Relaxed structures from a DFT study of Ga on C's site in SiC (P63mc)

They can include metastable forms and reference structures, such as a clean host or a free molecule. Learned potentials proposed many of the starting structures, and made any amorphous part.

A periodic cell (C91GaSi92, charge +1, atomic moments summing to 1.3 μB), relaxed in r2SCAN:
184
Lattice="1.5389 7.9964 10.0772 10.7724 7.9964 0 -9.2335 10.6619 0" pbc="T T T"
Si 6.154 5.34 0.008
Si -4.617 7.997 0.001
Si -1.544 7.983 0.013
Si 1.543 7.983 0.013
Si 4.618 7.998 0
Si -3.082 10.659 0.009
Si -0.002 10.653 0.012
Si 3.077 10.658 0.006
Si -4.621 13.329 0.003
Si -1.543 13.326 0.01
Si 1.542 13.325 0.008
Si 4.625 13.324 0.008
Si 3.082 15.995 0
C 1.586 2.69 1.787
C 9.186 10.686 1.786
C 1.539 18.603 1.788
C 0 5.319 1.889
C 3.087 5.33 1.882
C -4.622 7.997 1.888
C -1.544 7.988 1.895
C 1.542 7.987 1.895
C 4.623 7.996 1.887
C 7.703 7.999 1.887
C -6.164 10.665 1.892
C -3.083 10.658 1.893
C -0.003 10.655 1.894
C 3.076 10.658 1.889
C 6.151 10.663 1.88
C -4.614 13.328 1.889
C -1.539 13.325 1.892
C 1.539 13.322 1.891
C 4.617 13.323 1.89
C 7.687 13.327 1.881
C -3.072 15.998 1.892
C 0.002 15.986 1.883
C 3.076 15.988 1.887
Si 10.773 9.773 2.186
Si -1.55 4.435 2.495
Si 1.55 4.436 2.495
Si -3.085 7.106 2.516
Si -0.001 7.1 2.518
Si 3.085 7.107 2.515
Si 6.162 7.111 2.519
Si -4.623 9.772 2.518
Si -1.543 9.767 2.52
Si 1.537 9.767 2.518
Si 4.614 9.772 2.512
Si 7.694 9.781 2.494
Si -6.155 12.447 2.5
Si -3.076 12.435 2.517
Si 0 12.433 2.518
Si 3.077 12.434 2.517
Si 6.152 12.437 2.514
Si -4.608 15.106 2.514
Si -1.537 15.101 2.516
Si 1.539 15.098 2.515
Si 4.615 15.1 2.515
Si 0.009 17.762 2.498
Si 3.068 17.763 2.501
Ga 1.539 20.431 4.349
C 1.566 4.481 4.407
C -0.003 7.102 4.41
C 3.09 7.121 4.408
C -4.627 9.774 4.412
C -1.545 9.768 4.411
C 1.531 9.768 4.409
C 4.601 9.772 4.407
C 7.649 9.772 4.405
C -6.109 12.441 4.412
C -3.062 12.43 4.41
C 0.002 12.431 4.41
C 3.075 12.433 4.409
C 6.149 12.438 4.411
C 9.205 12.475 4.405
C -4.604 15.107 4.411
C -1.545 15.088 4.41
C 1.538 15.091 4.412
C 4.622 15.09 4.409
C 7.681 15.118 4.41
C -0.021 17.725 4.41
C 3.096 17.728 4.413
C -3.072 17.772 4.413
Si -0.003 5.335 5.037
Si -1.544 7.994 5.031
Si 1.538 7.994 5.027
Si 4.624 8.002 5.034
Si -3.082 10.653 5.031
Si -0.006 10.655 5.028
Si 3.064 10.658 5.028
Si 6.112 10.667 5.038
Si -4.567 13.335 5.043
Si -1.53 13.317 5.034
Si 1.538 13.314 5.035
Si 4.609 13.32 5.034
Si 7.661 13.361 5.042
Si -0.013 15.945 5.046
Si 3.088 15.946 5.045
Si -6.118 16.025 5.038
Si -3.068 15.996 5.039
Si 6.146 15.998 5.038
Si -1.543 18.653 5.046
Si 4.619 18.655 5.047
Si 8.983 10.803 5.187
Si 1.536 18.37 5.192
Si 3.328 21.468 5.186
C 1.539 7.989 6.911
C -3.084 10.657 6.914
C -0.006 10.658 6.912
C 3.077 10.659 6.912
C 6.152 10.662 6.923
C -4.605 13.328 6.931
C -1.538 13.326 6.917
C 1.537 13.321 6.919
C 4.615 13.328 6.918
C 7.686 13.331 6.932
C 10.768 13.321 6.918
C -6.142 15.992 6.923
C -3.072 15.994 6.927
C 0.001 15.98 6.935
C 3.076 15.981 6.935
C 6.151 15.994 6.925
C 9.229 15.988 6.915
C -4.611 18.659 6.918
C -1.538 18.657 6.931
C 4.615 18.656 6.931
C 1.538 18.613 7.019
C -0.037 21.341 7.014
C 3.113 21.341 7.012
Si -0.004 8.879 7.536
Si 3.079 8.88 7.538
Si -1.55 11.55 7.535
Si 1.535 11.545 7.539
Si 4.615 11.555 7.54
Si -7.69 16.871 7.538
Si 7.659 11.57 7.61
Si -3.066 14.218 7.561
Si -0.001 14.2 7.561
Si 3.075 14.201 7.561
Si 6.146 14.222 7.56
Si 9.23 14.219 7.556
Si 1.538 16.835 7.617
Si -4.608 16.888 7.559
Si -1.536 16.876 7.566
Si 4.616 16.875 7.565
Si 7.693 16.88 7.552
Si -3.082 19.548 7.561
Si -0.014 19.536 7.588
Si 3.09 19.536 7.586
Si 6.16 19.544 7.56
Si 1.538 22.224 7.582
Si 4.657 22.229 7.608
C 3.081 8.88 9.424
C 1.536 11.548 9.425
C -1.564 11.559 9.413
C 4.635 11.561 9.416
C 9.234 14.213 9.45
C 7.694 16.88 9.447
C 10.769 16.875 9.422
C 3.079 24.848 9.415
C -3.077 14.219 9.452
C -0.001 14.208 9.454
C 3.078 14.208 9.454
C 6.157 14.221 9.452
C -4.614 16.884 9.452
C -1.536 16.88 9.457
C 1.538 16.86 9.488
C 4.613 16.878 9.457
C -3.077 19.548 9.454
C -0.003 19.543 9.469
C 3.077 19.542 9.466
C 6.15 19.546 9.452
C -1.549 22.221 9.482
C 1.538 22.207 9.463
C 4.631 22.215 9.48
Si 1.538 7.963 10.005
Si -0.03 10.673 10.003
Si 3.102 10.674 10.005
Si -1.544 13.323 10.068
Si 1.538 13.316 10.07
Si 4.622 13.326 10.069
Si 9.236 15.993 10.066
Si -4.62 18.661 10.071
Si 7.69 18.658 10.065
Si 1.54 23.985 10.072

A periodic cell (C91GaSi92, charge +3, atomic moments summing to 1.2 μB), relaxed in r2SCAN:
184
Lattice="1.5389 7.9964 10.0772 10.7724 7.9964 0 -9.2335 10.6619 0" pbc="T T T"
Si 6.155 5.34 0.006
Si -4.618 7.995 0.003
Si -1.548 7.988 0.011
Si 1.544 7.989 0.01
Si -3.084 10.656 0.009
Si -0.003 10.658 0.013
Si 3.076 10.659 0.005
Si -4.617 13.325 0.003
Si -1.539 13.324 0.009
Si 1.541 13.325 0.009
Si 4.624 13.322 0.009
Si 3.082 15.993 0.003
C 1.577 2.685 1.825
C 9.193 10.677 1.824
C 1.533 18.616 1.826
C 0.001 5.323 1.892
C 3.085 5.332 1.882
C -4.62 7.995 1.89
C -1.541 7.99 1.894
C 1.539 7.991 1.893
C 4.617 7.998 1.885
C 7.693 7.995 1.889
C -6.159 10.664 1.892
C -3.082 10.658 1.892
C -0.004 10.66 1.892
C 3.073 10.66 1.889
C 6.149 10.662 1.882
C -4.611 13.329 1.887
C -1.537 13.325 1.89
C 1.539 13.326 1.891
C 4.617 13.325 1.893
C 7.691 13.324 1.886
C -3.075 15.996 1.891
C -0.001 15.987 1.884
C 3.075 15.993 1.891
Si 10.772 9.774 2.119
Si -1.544 4.445 2.49
Si 1.551 4.455 2.496
Si -3.081 7.106 2.513
Si -0.001 7.106 2.519
Si 3.081 7.111 2.514
Si 6.149 7.107 2.518
Si -4.616 9.769 2.519
Si -1.542 9.769 2.519
Si 1.535 9.771 2.518
Si 4.608 9.773 2.512
Si 7.675 9.77 2.493
Si -6.137 12.439 2.5
Si -3.072 12.434 2.516
Si 0.001 12.435 2.521
Si 3.076 12.435 2.519
Si 6.151 12.437 2.513
Si -4.611 15.106 2.515
Si -1.542 15.098 2.514
Si 1.537 15.098 2.515
Si 4.617 15.102 2.513
Si -0.013 17.756 2.494
Si 3.079 17.765 2.493
C 1.569 4.487 4.404
C -0.004 7.099 4.412
C 3.08 7.122 4.408
C -4.62 9.77 4.412
C -1.543 9.767 4.411
C 1.529 9.769 4.41
C 4.591 9.771 4.407
C 7.632 9.759 4.402
C -6.091 12.436 4.407
C -3.057 12.428 4.41
C 0.003 12.434 4.413
C 3.076 12.437 4.413
C 6.146 12.439 4.412
C 9.239 12.428 4.402
C -4.608 15.105 4.412
C -1.553 15.089 4.41
C 1.534 15.098 4.414
C 4.617 15.107 4.41
C 7.694 15.103 4.409
C -0.042 17.729 4.405
C -3.088 17.766 4.413
C 3.073 17.782 4.406
Ga 1.572 20.452 4.371
Si -1.539 7.996 5.037
Si 1.534 7.998 5.034
Si 4.612 8.001 5.038
Si -3.075 10.653 5.039
Si -0.005 10.656 5.034
Si 3.057 10.661 5.035
Si 6.082 10.673 5.045
Si -4.55 13.338 5.048
Si -1.528 13.313 5.04
Si 1.538 13.313 5.039
Si 4.602 13.327 5.041
Si -6.111 16.035 5.044
Si -3.076 15.992 5.044
Si 6.153 15.994 5.044
Si 0.008 5.34 5.05
Si 7.651 13.353 5.051
Si -0.024 15.926 5.051
Si 3.078 15.943 5.054
Si -1.574 18.64 5.055
Si 4.635 18.658 5.057
Si 8.897 10.8 5.192
Si 1.494 18.291 5.2
Si 3.39 21.496 5.178
C 1.537 7.992 6.92
C -3.083 10.659 6.922
C -0.005 10.66 6.92
C 3.074 10.662 6.92
C 6.15 10.662 6.926
C -4.607 13.327 6.932
C -1.538 13.326 6.924
C 1.539 13.329 6.924
C 4.618 13.331 6.923
C 7.692 13.326 6.929
C 10.771 13.322 6.924
C -6.146 15.996 6.928
C -3.076 15.992 6.93
C -0.004 15.985 6.934
C 3.077 15.991 6.933
C 6.154 15.994 6.926
C 9.228 15.987 6.92
C -4.615 18.659 6.923
C -1.545 18.654 6.93
C 4.615 18.657 6.93
C 1.532 18.639 6.988
C -0.019 21.326 6.984
C 3.108 21.338 6.99
Si -0.007 8.882 7.537
Si 3.077 8.883 7.539
Si -1.547 11.549 7.542
Si 1.533 11.551 7.54
Si 4.609 11.556 7.546
Si -7.691 16.879 7.545
Si 7.649 11.574 7.606
Si -3.068 14.216 7.565
Si -0.002 14.201 7.565
Si 3.078 14.205 7.563
Si 6.15 14.224 7.562
Si 9.232 14.22 7.56
Si 1.536 16.826 7.612
Si -4.609 16.888 7.563
Si -1.546 16.873 7.569
Si 4.621 16.877 7.567
Si 7.694 16.881 7.557
Si -3.088 19.545 7.564
Si -0.029 19.53 7.591
Si 3.1 19.539 7.584
Si 6.162 19.545 7.564
Si 1.545 22.23 7.578
Si 4.664 22.235 7.606
C 3.08 8.882 9.434
C -1.558 11.559 9.431
C 1.537 11.553 9.435
C 4.633 11.56 9.432
C 10.767 16.877 9.432
C 3.078 24.856 9.432
C -3.078 14.217 9.456
C -0.001 14.211 9.456
C 3.079 14.212 9.454
C 6.159 14.219 9.451
C 9.235 14.214 9.451
C -4.617 16.883 9.455
C -1.54 16.879 9.456
C 1.536 16.869 9.479
C 4.614 16.88 9.455
C 7.694 16.882 9.45
C -3.079 19.548 9.454
C -0.006 19.543 9.465
C 3.074 19.544 9.461
C 6.15 19.546 9.453
C -1.543 22.217 9.474
C 1.538 22.207 9.457
C 4.628 22.214 9.477
Si 1.536 7.972 10.001
Si -0.024 10.672 9.999
Si 3.099 10.674 10.003
Si -1.544 13.33 10.072
Si 1.539 13.328 10.072
Si 4.624 13.333 10.071
Si 6.157 15.995 10.075
Si 9.229 15.991 10.067
Si -4.616 18.657 10.072
Si 7.686 18.658 10.068
Si 1.536 23.983 10.073

A periodic cell (C91GaSi92, atomic moments summing to 0.6 μB), relaxed in r2SCAN:
184
Lattice="1.5389 7.9964 10.0772 10.7724 7.9964 0 -9.2335 10.6619 0" pbc="T T T"
Si 6.157 5.337 0.005
Si -1.542 7.982 0.011
Si 1.542 7.984 0.01
Si -3.08 10.659 0.007
Si -0.001 10.653 0.005
Si -4.617 13.331 0.003
Si -1.539 13.325 0.004
Si 4.625 13.325 0.008
Si 3.083 15.993 0.001
C 1.588 2.689 1.79
C 9.188 10.679 1.791
C 1.535 18.603 1.791
C 0.002 5.317 1.889
C 3.091 5.331 1.878
C -4.621 7.994 1.886
C -1.544 7.986 1.894
C 1.541 7.986 1.893
C 4.622 7.997 1.883
C 7.701 7.995 1.884
C -6.164 10.665 1.89
C -3.084 10.655 1.891
C -0.003 10.653 1.889
C 3.074 10.657 1.885
C 6.15 10.661 1.877
C -4.609 13.328 1.885
C -1.536 13.322 1.888
C 1.54 13.321 1.886
C 4.618 13.322 1.892
C 7.69 13.323 1.881
C -3.069 15.997 1.888
C 0.002 15.983 1.879
C 3.076 15.991 1.888
Si 10.778 9.771 2.218
Si -1.545 4.425 2.5
Si 1.556 4.436 2.507
Si -3.085 7.102 2.517
Si -0.001 7.096 2.518
Si 3.087 7.106 2.516
Si 6.161 7.109 2.517
Si -4.627 9.772 2.519
Si -1.544 9.765 2.518
Si 1.536 9.765 2.516
Si 4.612 9.773 2.512
Si 7.692 9.776 2.5
Si -6.151 12.45 2.511
Si -3.073 12.434 2.518
Si 0.002 12.432 2.515
Si 3.077 12.433 2.515
Si 6.154 12.434 2.515
Si -4.606 15.105 2.513
Si -1.536 15.097 2.514
Si 1.539 15.098 2.513
Si 4.613 15.101 2.515
Si 0.005 17.759 2.504
Si 3.063 17.77 2.506
C 1.6 4.521 4.407
C -0.004 7.097 4.409
C 3.097 7.133 4.407
C -4.632 9.772 4.411
C -1.546 9.765 4.409
C 1.527 9.767 4.406
C 4.589 9.778 4.405
C 7.609 9.763 4.404
C -6.066 12.45 4.412
C -3.048 12.424 4.411
C 0.007 12.429 4.408
C 3.075 12.433 4.408
C 6.149 12.436 4.411
C 9.21 12.451 4.406
C -4.6 15.108 4.408
C -1.553 15.071 4.409
C 1.533 15.09 4.411
C 4.616 15.092 4.409
C 7.682 15.11 4.41
C -0.055 17.684 4.408
C 3.076 17.741 4.413
C -3.083 17.767 4.41
Ga 1.574 20.443 4.381
Si 0.009 5.318 5.028
Si -1.542 7.989 5.028
Si 1.539 7.99 5.024
Si 4.62 8.008 5.03
Si -3.085 10.653 5.028
Si -0.007 10.653 5.027
Si 3.059 10.657 5.027
Si 6.103 10.662 5.034
Si -4.561 13.33 5.036
Si -1.529 13.309 5.031
Si 1.54 13.315 5.032
Si 4.611 13.322 5.032
Si 7.672 13.345 5.038
Si -0.028 15.936 5.04
Si -6.116 16.034 5.032
Si -3.071 15.99 5.034
Si 3.079 15.963 5.04
Si 6.144 15.996 5.034
Si -1.553 18.645 5.037
Si 4.608 18.671 5.036
Si 3.307 21.464 5.147
Si 8.988 10.742 5.162
Si 1.476 18.401 5.164
C 1.539 7.987 6.91
C -3.084 10.655 6.912
C -0.006 10.656 6.912
C 3.075 10.659 6.913
C 6.15 10.662 6.922
C -4.599 13.329 6.929
C -1.535 13.322 6.916
C 1.539 13.321 6.919
C 4.616 13.328 6.916
C 7.688 13.327 6.928
C 10.772 13.316 6.913
C -6.136 15.996 6.922
C -3.071 15.993 6.925
C -0.002 15.976 6.933
C 3.075 15.982 6.932
C 6.151 15.993 6.922
C 9.229 15.985 6.913
C -4.611 18.661 6.917
C -1.541 18.655 6.926
C 4.613 18.659 6.924
C 1.53 18.61 7.011
C -0.039 21.334 7.005
C 3.133 21.352 7.013
Si -0.004 8.876 7.535
Si 3.079 8.879 7.54
Si -1.551 11.548 7.537
Si 1.535 11.545 7.541
Si 4.617 11.554 7.541
Si 9.235 14.212 7.55
Si -7.688 16.865 7.536
Si 7.693 16.878 7.549
Si 7.666 11.564 7.601
Si -3.067 14.215 7.558
Si -0.001 14.2 7.56
Si 3.077 14.204 7.558
Si 6.151 14.22 7.556
Si 1.536 16.842 7.606
Si -4.608 16.887 7.556
Si -1.537 16.875 7.562
Si 4.614 16.88 7.557
Si -3.082 19.547 7.559
Si -0.012 19.534 7.582
Si 3.084 19.547 7.566
Si 6.157 19.546 7.555
Si 1.548 22.211 7.565
Si 4.655 22.227 7.602
C 3.08 8.88 9.427
C 1.537 11.546 9.428
C -1.562 11.555 9.415
C 4.636 11.56 9.417
C 6.159 14.22 9.448
C 9.237 14.21 9.445
C 7.694 16.88 9.444
C 10.769 16.873 9.422
C 6.149 19.546 9.449
C 3.081 24.848 9.416
C -3.074 14.217 9.452
C 0 14.205 9.454
C 3.08 14.207 9.452
C -4.612 16.885 9.451
C -1.535 16.878 9.456
C 1.538 16.858 9.484
C 4.613 16.878 9.451
C -3.076 19.55 9.454
C -0.004 19.541 9.466
C 3.075 19.542 9.457
C -1.546 22.22 9.476
C 1.539 22.204 9.454
C 4.639 22.217 9.48
Si 1.538 7.962 10.013
Si -0.027 10.668 10.013
Si 3.104 10.674 10.017
Si -1.543 13.32 10.069
Si 1.54 13.315 10.073
Si 4.626 13.325 10.069
Si -3.077 15.992 10.076
Si 6.157 15.995 10.073
Si 9.235 15.989 10.066
Si -4.618 18.661 10.074
Si 4.612 18.656 10.076
Si 7.688 18.658 10.065
Si 3.085 21.322 10.076
Si 1.542 23.978 10.068

A periodic cell (C91GaSi92, charge +2, atomic moments summing to 1.9 μB), relaxed in r2SCAN:
184
Lattice="1.5389 7.9964 10.0772 10.7724 7.9964 0 -9.2335 10.6619 0" pbc="T T T"
Si 6.152 5.34 0.005
Si -4.615 7.997 0.001
Si -1.544 7.988 0.01
Si 1.543 7.989 0.009
Si 4.616 7.998 0
Si -3.079 10.659 0.005
Si 0 10.658 0.006
Si 3.078 10.659 0.001
Si -4.618 13.327 0.002
Si -1.54 13.326 0.003
Si 1.541 13.325 0.002
Si 4.625 13.324 0.004
C 1.573 2.684 1.831
C 9.196 10.681 1.829
C 1.538 18.615 1.83
C 0 5.326 1.892
C 3.086 5.333 1.884
C -4.62 7.997 1.887
C -1.542 7.993 1.893
C 1.54 7.992 1.892
C 4.62 7.996 1.887
C 7.697 7.996 1.889
C -6.159 10.662 1.893
C -3.08 10.659 1.889
C -0.002 10.658 1.888
C 3.075 10.66 1.885
C 6.148 10.664 1.881
C -4.612 13.329 1.888
C -1.538 13.325 1.885
C 1.539 13.323 1.885
C 4.616 13.324 1.887
C 7.687 13.33 1.883
C -3.075 15.996 1.889
C 0 15.984 1.88
C 3.078 15.986 1.884
Si 10.77 9.772 2.153
Si -1.551 4.456 2.499
Si 1.55 4.457 2.5
Si -3.083 7.112 2.517
Si -0.001 7.111 2.519
Si 3.081 7.113 2.515
Si 6.153 7.107 2.52
Si -4.614 9.771 2.519
Si -1.54 9.771 2.519
Si 1.537 9.772 2.517
Si 4.609 9.773 2.512
Si 7.675 9.773 2.498
Si -6.138 12.439 2.504
Si -3.071 12.435 2.515
Si 0.001 12.434 2.516
Si 3.076 12.435 2.515
Si 6.15 12.439 2.513
Si -4.61 15.107 2.515
Si -1.541 15.097 2.514
Si 1.538 15.095 2.512
Si 4.62 15.098 2.514
Si -0.009 17.75 2.499
Si 3.085 17.752 2.502
C 1.57 4.497 4.406
C -0.003 7.108 4.412
C 3.089 7.127 4.41
C -4.623 9.774 4.412
C -1.543 9.77 4.411
C 1.53 9.771 4.409
C 4.596 9.773 4.408
C 7.634 9.77 4.403
C -6.095 12.438 4.409
C -3.057 12.429 4.409
C 0.003 12.432 4.409
C 3.075 12.434 4.409
C 6.148 12.44 4.411
C 9.202 12.492 4.404
C -4.604 15.108 4.412
C -1.548 15.084 4.408
C 1.538 15.089 4.41
C 4.626 15.086 4.409
C 7.682 15.124 4.41
C -0.031 17.714 4.406
C 3.107 17.717 4.407
C -3.075 17.771 4.414
Ga 1.54 20.433 4.413
Si -0.002 5.348 5.043
Si -1.543 8 5.034
Si 1.538 8 5.029
Si 4.623 8.005 5.037
Si -3.077 10.655 5.034
Si -0.006 10.657 5.029
Si 3.061 10.66 5.03
Si 6.097 10.672 5.04
Si -4.553 13.337 5.043
Si -1.528 13.313 5.036
Si 1.538 13.311 5.035
Si 4.606 13.319 5.037
Si 7.652 13.374 5.043
Si -0.017 15.931 5.045
Si 3.094 15.932 5.045
Si -6.111 16.039 5.04
Si -3.067 15.995 5.041
Si 6.147 15.999 5.04
Si -1.551 18.649 5.049
Si 4.629 18.651 5.05
Si 8.938 10.832 5.162
Si 1.537 18.318 5.166
Si 3.372 21.494 5.165
C 1.539 7.993 6.917
C -3.082 10.658 6.918
C -0.005 10.658 6.917
C 3.075 10.659 6.918
C 6.149 10.664 6.925
C -4.603 13.329 6.929
C -1.537 13.324 6.92
C 1.537 13.32 6.922
C 4.613 13.327 6.923
C 7.685 13.335 6.93
C 10.77 13.328 6.921
C -6.142 15.997 6.926
C -3.071 15.995 6.927
C 0 15.979 6.932
C 3.078 15.98 6.932
C 6.151 15.995 6.926
C 9.229 15.991 6.919
C -4.612 18.661 6.922
C -1.541 18.656 6.928
C 4.619 18.655 6.928
C 1.539 18.625 6.987
C -0.027 21.338 6.984
C 3.106 21.339 6.985
Si -0.004 8.881 7.538
Si 3.079 8.882 7.541
Si -1.547 11.549 7.54
Si 1.534 11.546 7.542
Si 4.61 11.555 7.546
Si -7.689 16.879 7.543
Si 7.655 11.574 7.601
Si -3.064 14.219 7.562
Si 0 14.2 7.563
Si 3.073 14.201 7.563
Si 6.143 14.223 7.562
Si 9.228 14.223 7.558
Si 1.538 16.832 7.606
Si -4.604 16.889 7.561
Si -1.536 16.875 7.566
Si 4.616 16.874 7.565
Si 7.692 16.881 7.554
Si -3.083 19.549 7.562
Si -0.017 19.535 7.576
Si 3.095 19.535 7.575
Si 6.163 19.545 7.561
Si 1.539 22.23 7.571
Si 4.661 22.232 7.599
C 3.08 8.882 9.436
C 1.536 11.548 9.437
C -1.559 11.557 9.429
C 4.63 11.559 9.433
C 9.232 14.215 9.45
C 7.693 16.88 9.448
C 10.769 16.877 9.434
C 3.079 24.856 9.43
C -3.076 14.219 9.452
C -0.001 14.21 9.455
C 3.076 14.211 9.455
C 6.154 14.22 9.453
C -4.613 16.885 9.453
C -1.536 16.881 9.456
C 1.538 16.867 9.477
C 4.614 16.879 9.454
C -3.077 19.548 9.454
C -0.001 19.545 9.457
C 3.077 19.544 9.455
C 6.152 19.547 9.45
C -1.547 22.219 9.473
C 1.538 22.209 9.452
C 4.628 22.214 9.471
Si 1.538 7.97 10.008
Si -0.026 10.672 10.007
Si 3.098 10.673 10.01
Si -1.543 13.328 10.071
Si 1.537 13.324 10.072
Si 4.62 13.332 10.072
Si 9.23 15.992 10.068
Si -4.615 18.659 10.073
Si 7.687 18.656 10.068
Si 1.535 23.984 10.07
Si 4.624 23.99 10.076

A periodic cell (C47GaSi48, atomic moments summing to 0.6 μB), relaxed in r2SCAN:
96
Lattice="0 0 10.0772 9.2335 5.3309 0 0 10.6619 0" pbc="T T T"
Si 4.63 2.674 0.005
Si 0 5.322 0
Si 3.091 5.339 0.006
Si 6.16 5.334 0.003
Si 1.537 7.984 0.005
Si 4.603 8.005 0.003
Si 3.07 10.667 0.001
Si 6.143 10.668 0.004
Si 7.696 13.313 0.004
C 1.586 2.694 1.799
C 7.644 8.022 1.797
C 9.23 15.946 1.806
C -0.001 5.321 1.892
C 3.087 5.34 1.889
C 6.161 5.336 1.894
C 1.534 7.991 1.889
C 4.604 8.003 1.885
C 3.069 10.668 1.893
C 6.147 10.666 1.889
C 4.63 13.333 1.888
C 7.696 13.32 1.887
Si 9.229 7.119 2.227
Si 3.084 1.79 2.509
Si 1.551 4.439 2.509
Si 4.62 4.446 2.52
Si 3.071 7.111 2.518
Si 6.144 7.118 2.506
Si 1.523 9.775 2.506
Si 4.607 9.777 2.518
Si 7.682 9.763 2.504
Si 6.159 12.438 2.518
Si 9.23 12.429 2.518
Si 7.7 15.1 2.51
Ga 0.024 1.805 4.383
C 4.622 4.444 4.413
C 1.585 4.501 4.408
C 3.061 7.12 4.408
C 6.052 7.105 4.408
C 1.543 9.746 4.411
C 4.602 9.776 4.412
C 7.663 9.79 4.408
C 3.178 12.444 4.41
C 6.172 12.43 4.408
C 9.229 12.422 4.412
C 7.659 15.043 4.411
Si 0.006 5.308 5.034
Si 6.146 5.328 5.036
Si 3.1 5.36 5.037
Si 1.533 7.963 5.041
Si 4.561 8.009 5.038
Si 3.075 10.673 5.036
Si 6.131 10.674 5.038
Si 4.67 13.333 5.037
Si 7.689 13.281 5.041
Si 1.778 2.771 5.142
Si 7.444 8.066 5.149
Si 9.199 15.74 5.166
C 0.001 5.323 6.919
C 3.09 5.34 6.924
C 6.155 5.331 6.922
C 1.536 7.983 6.927
C 4.599 8.003 6.926
C 3.076 10.665 6.922
C 6.146 10.666 6.924
C 4.636 13.333 6.925
C 7.697 13.311 6.928
C 1.598 2.695 7.006
C 7.646 8.014 6.998
C 9.229 15.95 7.001
Si 0.007 3.556 7.554
Si 3.123 3.578 7.588
Si 1.546 6.208 7.559
Si 4.62 6.23 7.56
Si 7.68 6.216 7.566
Si 0.001 8.839 7.589
Si 3.066 8.887 7.56
Si 6.115 8.907 7.586
Si 7.693 11.537 7.56
Si 1.551 11.556 7.56
Si 4.615 11.56 7.559
Si 6.169 14.214 7.561
C 1.541 0.889 9.442
C 0 3.556 9.439
C 7.691 6.219 9.444
C 6.118 8.908 9.448
C 3.122 3.58 9.453
C 1.544 6.21 9.454
C 4.625 6.231 9.454
C 0.001 8.846 9.451
C 3.066 8.888 9.454
C 7.692 11.54 9.454
C 4.611 11.56 9.455
C 6.171 14.218 9.455
Si 1.572 2.686 10.025
Si 7.663 8.014 10.024
Si 9.232 15.964 10.029

A periodic cell (C47GaSi48, charge +4, net moment 1 μB), relaxed in HSE06:
96
Lattice="0 0 10.0772 9.2335 5.3309 0 0 10.6619 0" pbc="T T T"
Si 3.092 5.346 0
Si 1.553 7.983 0.002
Si 4.607 7.997 0.001
Si 6.154 10.676 0.001
Si 4.639 13.327 0
Si 7.693 13.314 0.003
C 1.592 2.694 1.811
C 7.665 8.019 1.822
C 0.007 10.622 1.825
C 0.007 5.329 1.891
C 3.091 5.336 1.887
C 6.165 5.333 1.894
C 1.544 7.993 1.887
C 4.62 8.001 1.888
C 3.082 10.664 1.891
C 6.157 10.664 1.886
C 4.63 13.332 1.886
C 7.702 13.323 1.889
Si 0.016 1.786 2.035
Si 4.624 4.444 2.505
Si 1.553 4.454 2.477
Si 0.006 7.107 2.507
Si 3.084 7.112 2.495
Si 6.149 7.11 2.484
Si 1.55 9.764 2.482
Si 4.621 9.775 2.506
Si 7.694 9.783 2.482
Si 3.097 12.441 2.476
Si 6.163 12.437 2.495
Si 7.695 15.094 2.484
Ga 9.23 7.09 4.292
C 1.538 4.449 4.393
C 4.629 4.446 4.407
C 0.004 7.1 4.409
C 3.081 7.115 4.393
C 6.154 7.102 4.399
C 1.553 9.777 4.397
C 4.614 9.776 4.408
C 7.707 9.779 4.397
C 3.083 12.429 4.392
C 6.163 12.431 4.393
C 7.691 15.099 4.401
Si 3.125 5.365 5.045
Si 1.546 7.943 5.05
Si 4.569 8.018 5.046
Si 6.114 10.692 5.049
Si 4.671 13.347 5.045
Si 7.691 13.271 5.046
Si 0.004 5.341 5.058
Si 6.151 5.325 5.06
Si 3.091 10.655 5.058
Si 1.932 2.89 5.229
Si 7.332 8.207 5.23
Si 0.003 10.233 5.236
C 0.005 5.336 6.924
C 3.088 5.336 6.918
C 6.156 5.327 6.926
C 1.544 7.99 6.922
C 4.614 7.998 6.92
C 3.087 10.659 6.924
C 6.155 10.665 6.921
C 4.629 13.328 6.918
C 7.698 13.319 6.921
C 1.551 2.669 6.974
C 7.683 8.004 6.988
C 0.005 10.64 6.992
Si 0.002 3.588 7.571
Si 3.146 3.59 7.597
Si 1.549 6.215 7.569
Si 4.625 6.227 7.569
Si 7.671 6.202 7.575
Si 0.005 8.816 7.605
Si 3.077 8.883 7.569
Si 6.103 8.918 7.601
Si 1.573 11.53 7.572
Si 7.695 11.545 7.569
Si 4.621 11.555 7.569
Si 6.17 14.213 7.569
C 0.008 3.557 9.443
C 7.698 6.218 9.446
C 1.548 11.551 9.443
C 3.117 3.573 9.45
C 1.549 6.214 9.452
C 4.628 6.226 9.453
C 0.006 8.849 9.459
C 3.077 8.887 9.453
C 6.131 8.903 9.456
C 7.699 11.544 9.453
C 4.619 11.557 9.452
C 6.17 14.217 9.453
Si 1.578 2.685 9.995
Si 7.67 8.014 9.999
Si 0.006 10.627 10
Si 0.007 5.336 10.073
Si 6.157 5.328 10.075
Si 3.088 10.66 10.072
